Relaxed surfaces of Se3GaAl (P31c)

Miller indices refer to the conventional cell with roughly a = 9.9 Å, c = 19.4 Å. A slab's termination, or an adsorbate's site, needn't be the most stable one. Unless it was free, the lattice is the bulk crystal's, which may come from another functional.

A (0001) slab (14 Al, 14 Ga and 42 Se atoms), relaxed in r2SCAN+rVV10 with the first 28 atoms held:
70
Lattice="9.9222 0 0 -4.9611 8.5929 0 0 0 29.8967" pbc="T T F"
Al 0 0 11.961
Al 6.364 1.222 11.976
Al 2.837 2.471 11.976
Al -0.71 3.685 11.983
Al 5.682 4.9 11.976
Al 2.125 6.136 11.983
Al -1.415 7.365 11.983
Se 2.125 0.429 13.198
Se 8.488 1.626 13.198
Se 4.961 2.864 13.227
Se 1.412 4.094 13.227
Se -2.121 5.323 13.227
Se 4.27 6.538 13.198
Se 0.709 7.769 13.227
Se 5.671 0.828 16.682
Se -0.694 2.055 16.713
Se 2.843 3.268 16.682
Se 6.369 4.497 16.682
Se 0 5.729 16.669
Se 3.528 6.965 16.713
Se -2.835 8.166 16.713
Ga 7.79 0.423 17.818
Ga 1.433 1.635 17.818
Ga 4.961 2.864 17.816
Ga -1.422 4.107 17.807
Ga 2.115 5.308 17.807
Ga 5.66 6.535 17.818
Ga -0.694 7.771 17.807
Se 2.128 0.414 6.97
Se 8.5 1.636 6.97
Se 4.961 2.864 6.967
Se 1.415 4.094 6.965
Se -2.123 5.32 6.965
Se 4.256 6.543 6.97
Se 0.708 7.771 6.965
Ga 4.258 0.817 8.105
Ga 0.704 2.05 8.104
Ga 7.086 3.279 8.105
Ga 3.54 4.497 8.105
Ga 0 5.729 8.107
Ga -3.538 6.958 8.104
Ga 2.834 8.178 8.104
Se 4.25 0.819 10.433
Se 0.709 2.051 10.43
Se 7.088 3.271 10.433
Se 3.545 4.502 10.433
Se 0 5.729 10.435
Se -3.539 6.953 10.43
Se 2.83 8.181 10.43
Se 7.794 0.415 20.144
Se 1.424 1.636 20.144
Se 4.961 2.864 20.142
Se -1.42 4.096 20.134
Se 2.123 5.315 20.134
Se 5.666 6.542 20.144
Se -0.704 7.774 20.134
Al 0 0 21.693
Al 3.543 1.229 21.697
Al 7.086 2.454 21.697
Al 0.712 3.685 21.69
Al 4.254 4.91 21.697
Al -2.126 6.133 21.69
Al 1.413 7.367 21.69
Se 5.668 0.817 22.911
Se -0.706 2.049 22.906
Se 2.835 3.276 22.911
Se 6.38 4.5 22.911
Se 0 5.729 22.906
Se 3.54 6.957 22.906
Se -2.834 8.18 22.906

A (10-10) slab (28 Al, 28 Ga and 84 Se atoms), relaxed in r2SCAN+rVV10 with the first 78 atoms held:
140
Lattice="9.9222 0 0 0 19.3985 0 0 0 31.9833" pbc="T T F"
Ga 3.539 1.105 11.506
Se 3.543 3.451 11.495
Se 6.369 9.679 11.495
Se 6.373 15.923 11.493
Se 1.412 6.224 11.897
Ga 8.5 10.804 11.885
Se 8.504 13.15 11.895
Se 1.408 19.378 11.896
Al 9.212 4.979 12.307
Al 0.721 14.672 12.299
Ga 7.076 1.105 12.707
Se 7.083 3.451 12.715
Se 2.843 9.679 12.724
Se 2.84 15.923 12.722
Se 4.961 6.223 13.127
Ga 4.961 10.812 13.127
Se 4.961 13.157 13.127
Se 4.961 19.365 13.127
Al 2.837 4.973 13.521
Al 7.086 14.679 13.534
Ga 0.699 1.115 13.934
Se 0.704 3.456 13.936
Se 9.228 9.709 13.937
Se 9.231 15.894 13.937
Se 8.49 0.01 14.364
Se 8.488 6.195 14.366
Ga 1.433 10.814 14.357
Se 1.429 13.155 14.354
Al 6.364 4.973 14.77
Al 3.546 14.679 14.764
Ga 4.268 1.105 15.17
Se 4.257 3.451 15.171
Se 5.671 9.679 15.163
Se 5.67 15.923 15.167
Se 2.126 0.01 15.565
Se 2.125 6.195 15.563
Ga 7.79 10.814 15.568
Se 7.79 13.155 15.573
Al 0 4.958 15.992
Al 0 14.657 15.992
Ga 7.79 1.115 16.415
Se 7.79 3.456 16.41
Se 2.126 9.709 16.418
Se 2.125 15.894 16.42
Se 5.67 6.224 16.816
Ga 4.268 10.804 16.814
Se 4.257 13.15 16.812
Se 5.671 19.378 16.82
Al 3.546 4.979 17.219
Al 6.364 14.672 17.214
Ga 1.433 1.115 17.626
Se 1.429 3.456 17.629
Se 8.49 9.709 17.62
Se 8.488 15.894 17.618
Se 9.228 0.01 18.046
Se 9.231 6.195 18.046
Ga 0.699 10.814 18.05
Se 0.704 13.155 18.048
Al 7.086 4.979 18.449
Al 2.837 14.672 18.462
Ga 4.961 1.113 18.856
Se 4.961 3.458 18.856
Se 4.961 9.666 18.856
Se 4.961 15.923 18.856
Se 2.84 6.224 19.262
Ga 7.076 10.804 19.276
Se 7.083 13.15 19.268
Se 2.843 19.378 19.259
Al 0.721 4.973 19.684
Al 9.212 14.679 19.676
Ga 8.5 1.105 20.099
Se 8.504 3.451 20.088
Se 1.408 9.679 20.088
Se 1.412 15.923 20.086
Se 6.373 6.224 20.49
Ga 3.539 10.804 20.478
Se 3.543 13.15 20.488
Se 6.369 19.378 20.488
Se 3.484 3.281 6.66
Se 7.076 5.554 6.763
Se 7.183 10.011 7.648
Al 5.222 4.518 7.781
Se 9.449 13.409 7.9
Se 0.752 0.457 7.963
Ga 2.784 1.581 7.999
Se 0.773 6.333 8.013
Ga 8.966 11.205 8.447
Al 8.586 5.517 8.582
Se 3.589 10.003 8.785
Se 3.288 15.802 8.875
Al 1.354 14.544 9.13
Se 6.653 3.162 9.154
Ga 5.725 10.887 9.341
Se 5.729 13.302 9.256
Se 4.238 6.041 9.367
Se 4.108 19.361 9.358
Ga 6.192 1.008 9.556
Al 1.931 5.28 9.771
Al 7.73 14.451 10.039
Ga 0.116 1.179 10.13
Se 0.038 3.56 10.153
Se 0.022 9.805 10.167
Se 9.702 15.954 10.266
Ga 2.261 10.69 10.553
Se 7.712 6.255 10.714
Se 7.939 19.301 10.697
Se 2.174 13.075 10.865
Al 4.235 14.739 10.903
Al 5.632 4.927 11.147
Al 5.632 14.626 20.836
Se 2.174 3.376 21.118
Al 4.235 5.04 21.08
Se 7.939 9.602 21.286
Se 7.712 15.954 21.269
Ga 2.261 0.991 21.431
Se 9.702 6.255 21.717
Se 0.022 0.105 21.816
Se 0.038 13.259 21.83
Al 7.73 4.752 21.944
Ga 0.116 10.879 21.854
Al 1.931 14.979 22.212
Ga 6.192 10.707 22.427
Ga 5.725 1.188 22.643
Se 4.108 9.662 22.625
Se 4.238 15.741 22.617
Se 5.729 3.603 22.727
Se 6.653 12.861 22.829
Al 1.354 4.845 22.853
Se 3.288 6.103 23.108
Se 3.589 0.304 23.198
Al 8.586 15.216 23.401
Ga 8.966 1.506 23.537
Se 0.752 10.156 24.02
Ga 2.784 11.28 23.984
Se 0.773 16.032 23.971
Se 9.449 3.71 24.084
Al 5.222 14.217 24.202
Se 7.183 0.311 24.336
Se 7.076 15.253 25.221
Se 3.484 12.981 25.323

A (10-12) slab (28 Al, 28 Ga and 84 Se atoms), relaxed in r2SCAN+rVV10 with the first 91 atoms held:
140
Lattice="9.9222 0 0 0 25.9162 0 0 0 30.9065" pbc="T T F"
Ga 7.076 17.525 11.35
Se 7.083 7.67 11.385
Se 0.709 24.33 11.388
Se 4.267 2.932 11.545
Ga 0 4.294 11.67
Al 2.837 9.344 11.791
Al 2.125 22.316 11.785
Se 8.49 15.607 11.864
Se 8.488 10.819 11.969
Se 3.543 20.084 11.999
Se 3.543 6.861 12.298
Ga 0.699 16.719 12.275
Se 4.27 23.492 12.29
Se 0.71 2.096 12.442
Ga 6.394 3.481 12.592
Al 9.212 8.544 12.704
Al 5.682 21.492 12.705
Se 2.126 14.81 12.763
Se 4.961 10.019 12.915
Se 7.083 19.275 12.912
Se 0 6.049 13.225
Ga 4.268 15.892 13.193
Se 7.801 22.709 13.219
Se 7.087 1.286 13.402
Ga 2.829 2.677 13.498
Al 5.682 7.732 13.61
Al 9.212 20.691 13.62
Se 5.671 13.955 13.683
Se 1.412 9.204 13.836
Se 0.704 18.47 13.829
Se 6.39 5.234 14.142
Ga 7.79 15.074 14.132
Se 1.412 21.894 14.139
Se 3.528 0.49 14.301
Ga 9.229 1.843 14.424
Al 2.125 6.918 14.539
Al 2.837 19.88 14.524
Se 9.228 13.165 14.621
Se 4.257 17.647 14.75
Se 7.801 8.389 14.756
Ga 1.433 14.271 15.039
Se 2.829 4.426 15.054
Se 4.961 21.078 15.059
Se 0 25.554 15.198
Ga 5.66 1.032 15.356
Al 8.507 6.103 15.459
Se 2.843 12.338 15.508
Al 6.364 19.052 15.459
Se 4.27 7.561 15.646
Se 7.79 16.829 15.681
Se 9.218 3.601 15.978
Ga 4.961 13.454 15.958
Se 8.488 20.235 15.967
Se 6.369 24.747 16.128
Ga 2.115 0.21 16.267
Al 4.961 5.273 16.364
Se 6.369 11.523 16.428
Al 0 18.231 16.364
Se 0.709 6.767 16.586
Se 1.429 16.021 16.593
Se 5.665 2.785 16.906
Ga 8.5 12.623 16.882
Se 2.125 19.441 16.863
Se 2.843 23.932 17.048
Ga 8.5 25.33 17.166
Al 1.403 4.474 17.288
Se 0 10.696 17.342
Al 3.546 17.433 17.297
Se 7.086 5.914 17.505
Se 4.961 15.209 17.513
Se 2.122 1.972 17.816
Ga 2.115 11.827 17.782
Se 5.67 18.632 17.82
Se 9.228 23.15 17.976
Ga 4.961 24.513 18.102
Al 7.798 3.646 18.223
Al 7.086 16.618 18.217
Se 3.528 9.909 18.296
Se 3.527 5.12 18.401
Se 8.504 14.386 18.43
Se 8.504 1.163 18.729
Ga 5.66 11.021 18.707
Se 9.231 17.794 18.722
Se 5.671 22.314 18.874
Ga 1.433 23.699 19.024
Al 4.251 2.846 19.136
Al 0.721 15.793 19.137
Se 7.087 9.112 19.195
Se 0 4.321 19.347
Se 2.122 13.577 19.343
Se 2.84 17.01 19.651
Se 2.355 7.6 7.078
Se 0.714 20.159 7.27
Se 8.652 6.678 7.886
Se 4.058 18.958 8.091
Ga 2.687 21.016 8.147
Ga 4.123 7.921 8.515
Se 3.221 23.172 8.614
Se 5.039 5.679 8.789
Ga 0.862 7.08 8.882
Ga 6.148 19.571 8.941
Se 7.86 17.957 8.987
Se 4.742 9.998 9.348
Ga 0.036 19.286 9.379
Se 1.419 4.733 9.703
Ga 7.298 6.035 9.665
Se 7.054 24.811 9.85
Se 1.345 17.259 9.961
Se 6.603 21.481 10.023
Al 5.169 23.428 10.056
Se 0.852 8.893 10.43
Ga 3.449 18.299 10.459
Se 7.799 3.798 10.605
Ga 3.566 5.131 10.696
Se 4.947 16.439 10.866
Se 0.033 20.995 10.982
Al 6.509 9.952 11.098
Al 8.563 23.407 11.065
Ga 8.845 10.546 19.568
Se 4.916 0.336 19.678
Ga 7.599 23.179 19.876
Al 0.593 2.128 20.001
Se 6.332 3.589 20.282
Al 4.17 14.906 20.349
Se 5.648 12.7 20.441
Se 6.296 16.149 20.628
Al 7.666 14.076 20.672
Al 6.756 1.361 21.134
Se 2.038 24.211 21.137
Se 2.677 2.613 21.165
Se 9.252 11.909 21.455
Se 9.609 15.414 21.506
Al 1.206 13.592 21.561
Se 9.11 1.537 21.972
Se 8.113 23.758 22.028
Al 0.13 25.238 22.243
Al 3.392 0.632 22.338
Se 3.188 14.334 22.529
Se 5.58 0.801 23.119
Se 1.796 25.705 23.893

A (10-11) slab (28 Al, 28 Ga and 84 Se atoms), relaxed in r2SCAN+rVV10 with the first 85 atoms held:
140
Lattice="9.9222 0 0 4.9611 21.2165 0 0 0 32.1871" pbc="T T F"
Al 8.507 0.576 11.432
Ga 4.961 17.594 11.363
Se 10.632 5.705 11.455
Se 0.709 1.877 11.567
Se 7.801 12.403 11.752
Al 12.047 10.936 11.991
Se 6.39 9.211 12.124
Ga 2.829 6.579 12.286
Se 4.961 19.738 12.312
Se 6.369 15.896 12.396
Ga 8.5 17.083 12.495
Al 2.125 0.077 12.556
Se 7.087 5.224 12.615
Se 4.27 1.352 12.68
Se 4.27 11.884 12.851
Al 8.507 10.438 13.116
Se 2.829 8.717 13.238
Ga 9.229 6.065 13.42
Se 8.504 19.232 13.436
Se 9.922 15.386 13.517
Ga 12.037 16.596 13.594
Se 3.528 4.738 13.714
Al 10.643 20.787 13.683
Se 7.801 0.886 13.804
Se 10.631 11.413 13.988
Al 4.961 9.921 14.229
Se 9.218 8.211 14.369
Ga 5.66 5.574 14.555
Se 12.044 18.738 14.551
Se 3.528 14.925 14.665
Ga 5.66 16.109 14.719
Se 9.922 4.197 14.827
Al 14.173 20.301 14.797
Se 1.412 0.389 14.927
Se 7.086 10.878 15.122
Al 11.325 9.44 15.352
Se 5.665 7.715 15.5
Ga 2.115 5.068 15.672
Se 5.665 18.248 15.669
Se 7.087 14.438 15.763
Ga 9.229 15.599 15.845
Al 7.798 19.803 15.905
Se 6.369 3.71 15.958
Se 9.922 21.106 16.051
Se 3.527 10.393 16.217
Al 7.798 8.934 16.494
Se 2.122 7.216 16.614
Ga 8.5 4.581 16.77
Se 9.218 17.743 16.797
Se 10.632 13.902 16.899
Ga 12.751 15.104 16.988
Al 11.325 19.298 17.046
Se 2.843 3.213 17.082
Se 13.449 20.579 17.172
Se 9.922 9.918 17.361
Al 4.251 8.448 17.607
Se 8.504 6.722 17.73
Ga 4.961 4.086 17.91
Se 12.751 17.246 17.932
Se 4.267 13.433 18.032
Ga 6.394 14.614 18.096
Se 9.228 2.749 18.203
Al 4.961 18.789 18.158
Se 7.086 20.094 18.266
Se 6.373 9.421 18.486
Al 10.643 7.95 18.716
Se 4.961 6.229 18.859
Ga 1.433 3.589 19.035
Se 6.39 16.753 19.046
Se 7.804 12.914 19.129
Ga 9.922 14.114 19.219
Se 5.671 2.225 19.312
Al 8.507 18.312 19.288
Se 10.631 19.613 19.424
Se 2.84 8.923 19.609
Al 7.086 7.456 19.848
Se 1.429 5.731 19.98
Ga 7.79 3.099 20.142
Se 9.922 16.257 20.169
Se 11.33 12.416 20.253
Ga 3.539 13.603 20.352
Al 12.047 17.814 20.413
Se 2.126 1.744 20.472
Se 14.192 19.088 20.537
Se 9.231 8.404 20.708
Se 5.2 8.249 6.921
Se 11.483 7.68 7.972
Ga 6.999 8.98 8.158
Se 7.78 11.14 8.255
Ga 3.703 8.352 8.784
Se 5.616 17.815 9.062
Se 7.881 6.939 9.163
Se 8.071 21.069 9.417
Ga 7.636 18.84 9.525
Se 3.741 10.54 9.733
Se 7.057 1.721 9.893
Ga 10.15 7.524 9.869
Se 9.054 16.879 10.05
Al 9.332 11.568 10.079
Se 4.253 6.374 10.297
Se 11.23 12.827 10.513
Al 5.132 0.568 10.566
Ga 11.162 17.705 10.65
Al 5.673 11.21 11.045
Ga 6.403 7.031 11.117
Se 11.508 19.882 11.136
Se 10.012 9.529 11.156
Se 12.84 16.185 11.252
Al 3.446 7.052 20.93
Ga 4.164 2.821 21.045
Se 7.747 5.267 21.059
Se 13.545 15.801 21.102
Se 4.996 12.056 21.545
Ga 7.256 12.968 21.545
Al 5.709 17.362 21.561
Se 7.793 18.64 21.687
Se 8.504 1.573 21.828
Se 5.536 7.909 21.853
Al 9.634 6.572 22.205
Se 7.166 15.274 22.162
Ga 0.619 2.569 22.319
Ga 10.754 12.655 22.737
Se 11.236 18.26 22.766
Se 4.833 3.943 22.889
Se 8.602 11.659 22.904
Al 9.157 16.827 22.904
Se 2.035 7.134 22.961
Al 12.585 16.368 23.264
Al 6.25 6.327 23.54
Ga 4.158 12.596 23.8
Se 10.81 14.854 23.76
Al 3.024 5.155 23.93
Se 12.227 11.227 23.957
Se 4.732 17.403 23.96
Se 8.447 6.677 24.244
Se 1.165 3.636 24.259
Al 6.395 15.682 24.421
Se 8.234 16.925 25.133
Se 4.711 6.044 25.333
Se 5.249 13.806 25.402
